Relaxed point defects in MoOsC (P63mc)

Each is one defect in a periodic cell, named by the atoms that it adds and removes. Nearby atoms may have rearranged, and its site needn't be the most stable one. Unless it was free, the lattice is the bulk crystal's, which may come from another functional.

Cu in place of one Mo atom (C24CuMo23Os24), relaxed in r2SCAN:
72
Lattice="-8.5761 -4.9514 0 8.5761 -4.9514 0 0 0 9.9141" pbc="T T T"
Os -5.711 -6.604 1.132
Os -2.841 -6.612 1.131
Os 2.841 -6.612 1.131
Os 5.711 -6.604 1.132
Os -4.283 -4.131 1.132
Os -1.427 -4.12 1.132
Os 1.427 -4.12 1.132
Os 4.283 -4.131 1.132
Os 0 -1.63 1.131
Os -1.421 -9.073 1.153
Os 1.421 -9.073 1.153
Os 0 -6.611 1.153
C -4.279 -5.782 2.443
C 4.279 -5.782 2.443
C 0 -3.29 2.443
C 0 -8.252 2.468
C -7.137 -5.766 2.463
C -1.415 -5.774 2.463
C 1.415 -5.774 2.463
C 7.137 -5.766 2.463
C -5.722 -3.315 2.463
C -2.859 -3.301 2.457
C 2.859 -3.301 2.457
C 5.722 -3.315 2.463
Mo -5.713 -6.602 3.918
Mo -2.854 -6.605 3.921
Mo 0 -6.603 3.937
Mo 2.854 -6.605 3.921
Mo 5.713 -6.602 3.918
Mo -7.147 -4.126 3.937
Mo -4.286 -4.13 3.918
Mo -1.427 -4.123 3.918
Mo 1.427 -4.123 3.918
Mo 4.286 -4.13 3.918
Mo 7.147 -4.126 3.937
Mo 0 -1.645 3.921
Os 0 -8.252 6.144
Os -4.283 -5.779 6.092
Os -1.429 -5.761 6.091
Os 1.429 -5.761 6.091
Os 4.283 -5.779 6.092
Os -5.704 -3.309 6.091
Os -2.859 -3.301 6.087
Os 0 -3.295 6.092
Os 2.859 -3.301 6.087
Os 5.704 -3.309 6.091
Os -1.443 -0.833 6.091
Os 1.443 -0.833 6.091
C -2.845 -6.61 7.413
C 0 -6.57 7.365
C 2.845 -6.61 7.413
C -7.12 -4.142 7.365
C -4.282 -4.128 7.434
C -1.431 -4.12 7.434
C 1.431 -4.12 7.434
C 4.282 -4.128 7.434
C 7.12 -4.142 7.365
C -2.864 -1.655 7.434
C 2.864 -1.655 7.434
C 0 -1.635 7.413
Cu 0 -8.252 8.899
Mo -7.146 -5.758 8.873
Mo -4.276 -5.784 8.876
Mo -1.413 -5.785 8.873
Mo 1.413 -5.785 8.873
Mo 4.276 -5.784 8.876
Mo 7.146 -5.758 8.873
Mo -5.733 -3.311 8.873
Mo -2.859 -3.301 8.874
Mo 0 -3.287 8.876
Mo 2.859 -3.301 8.874
Mo 5.733 -3.311 8.873

Cu in place of one Os atom (C24CuMo24Os23), relaxed in r2SCAN:
72
Lattice="-8.5761 -4.9514 0 8.5761 -4.9514 0 0 0 9.9141" pbc="T T T"
Os -2.851 -6.606 1.147
Os 0 -6.6 1.129
Os 2.851 -6.606 1.147
Os -7.145 -4.127 1.129
Os -4.287 -4.127 1.136
Os -1.429 -4.125 1.136
Os 1.429 -4.125 1.136
Os 4.287 -4.127 1.136
Os 7.145 -4.127 1.129
Os -2.86 -1.651 1.136
Os 2.86 -1.651 1.136
Os 0 -1.642 1.147
C 0 -8.252 2.424
C -2.859 -3.301 2.449
C 2.859 -3.301 2.449
C -7.148 -5.772 2.464
C -4.286 -5.778 2.458
C -1.426 -5.779 2.464
C 1.426 -5.779 2.464
C 4.286 -5.778 2.458
C 7.148 -5.772 2.464
C -5.721 -3.302 2.464
C 0 -3.298 2.458
C 5.721 -3.302 2.464
Mo -1.415 -9.069 3.922
Mo 1.415 -9.069 3.922
Mo -2.863 -6.6 3.938
Mo 0 -6.618 3.922
Mo 2.863 -6.6 3.938
Mo -4.291 -4.123 3.92
Mo -1.431 -4.13 3.92
Mo 1.431 -4.13 3.92
Mo 4.291 -4.123 3.92
Mo 0 -1.655 3.938
Mo -2.855 -1.649 3.92
Mo 2.855 -1.649 3.92
Cu 0 -8.252 6.099
Os -7.146 -5.774 6.09
Os -4.294 -5.773 6.088
Os -1.427 -5.777 6.09
Os 1.427 -5.777 6.09
Os 4.294 -5.773 6.088
Os 7.146 -5.774 6.09
Os -5.719 -3.303 6.09
Os -2.859 -3.301 6.083
Os 0 -3.308 6.088
Os 2.859 -3.301 6.083
Os 5.719 -3.303 6.09
C -5.711 -6.603 7.419
C -2.856 -6.604 7.393
C 2.856 -6.604 7.393
C 5.711 -6.603 7.419
C -4.284 -4.131 7.419
C -1.427 -4.12 7.419
C 1.427 -4.12 7.419
C 4.284 -4.131 7.419
C 0 -1.647 7.393
C 0 -6.552 7.482
C -7.104 -4.151 7.482
C 7.104 -4.151 7.482
Mo 0 -8.252 8.785
Mo -4.288 -5.776 8.874
Mo -1.429 -5.772 8.872
Mo 1.429 -5.772 8.872
Mo 4.288 -5.776 8.874
Mo -5.714 -3.304 8.872
Mo -2.859 -3.301 8.869
Mo 0 -3.301 8.874
Mo 2.859 -3.301 8.869
Mo 5.714 -3.304 8.872
Mo -1.434 -0.827 8.872
Mo 1.434 -0.827 8.872

Cu in place of one C atom (C23CuMo24Os24), relaxed in r2SCAN:
72
Lattice="-8.5761 -4.9514 0 8.5761 -4.9514 0 0 0 9.9141" pbc="T T T"
Os 0 -6.474 1.043
Os -7.036 -4.19 1.043
Os 7.036 -4.19 1.043
Os -2.842 -6.612 1.134
Os 2.842 -6.612 1.134
Os -4.268 -4.129 1.133
Os -1.437 -4.108 1.133
Os 1.437 -4.108 1.133
Os 4.268 -4.129 1.133
Os -2.871 -1.666 1.133
Os 2.871 -1.666 1.133
Os 0 -1.631 1.134
Cu 0 -8.252 2.503
C -7.13 -5.764 2.451
C -4.273 -5.785 2.453
C -1.41 -5.768 2.451
C 1.41 -5.768 2.451
C 4.273 -5.785 2.453
C 7.13 -5.764 2.451
C -5.72 -3.322 2.451
C -2.859 -3.301 2.455
C 0 -3.284 2.453
C 2.859 -3.301 2.455
C 5.72 -3.322 2.451
Mo -2.852 -6.606 3.918
Mo 2.852 -6.606 3.918
Mo -4.27 -4.134 3.923
Mo -1.431 -4.107 3.923
Mo 1.431 -4.107 3.923
Mo 4.27 -4.134 3.923
Mo -2.875 -1.662 3.923
Mo 2.875 -1.662 3.923
Mo 0 -1.643 3.918
Mo 0 -6.5 4.009
Mo -7.059 -4.177 4.009
Mo 7.059 -4.177 4.009
Os 0 -8.252 6.119
Os -4.28 -5.781 6.091
Os -1.435 -5.763 6.106
Os 1.435 -5.763 6.106
Os 4.28 -5.781 6.091
Os -5.702 -3.303 6.106
Os -2.859 -3.301 6.092
Os 0 -3.292 6.091
Os 2.859 -3.301 6.092
Os 5.702 -3.303 6.106
Os -1.439 -0.837 6.106
Os 1.439 -0.837 6.106
C -5.702 -6.606 7.414
C -2.853 -6.605 7.421
C 0 -6.599 7.422
C 2.853 -6.605 7.421
C 5.702 -6.606 7.414
C -7.144 -4.128 7.422
C -4.277 -4.138 7.414
C -1.425 -4.111 7.414
C 1.425 -4.111 7.414
C 4.277 -4.138 7.414
C 7.144 -4.128 7.422
C 0 -1.644 7.421
Mo 0 -8.252 8.903
Mo -4.283 -5.78 8.879
Mo -1.435 -5.757 8.861
Mo 1.435 -5.757 8.861
Mo 4.283 -5.78 8.879
Mo -5.697 -3.305 8.861
Mo -2.859 -3.301 8.876
Mo 0 -3.295 8.879
Mo 2.859 -3.301 8.876
Mo 5.697 -3.305 8.861
Mo -1.443 -0.84 8.861
Mo 1.443 -0.84 8.861
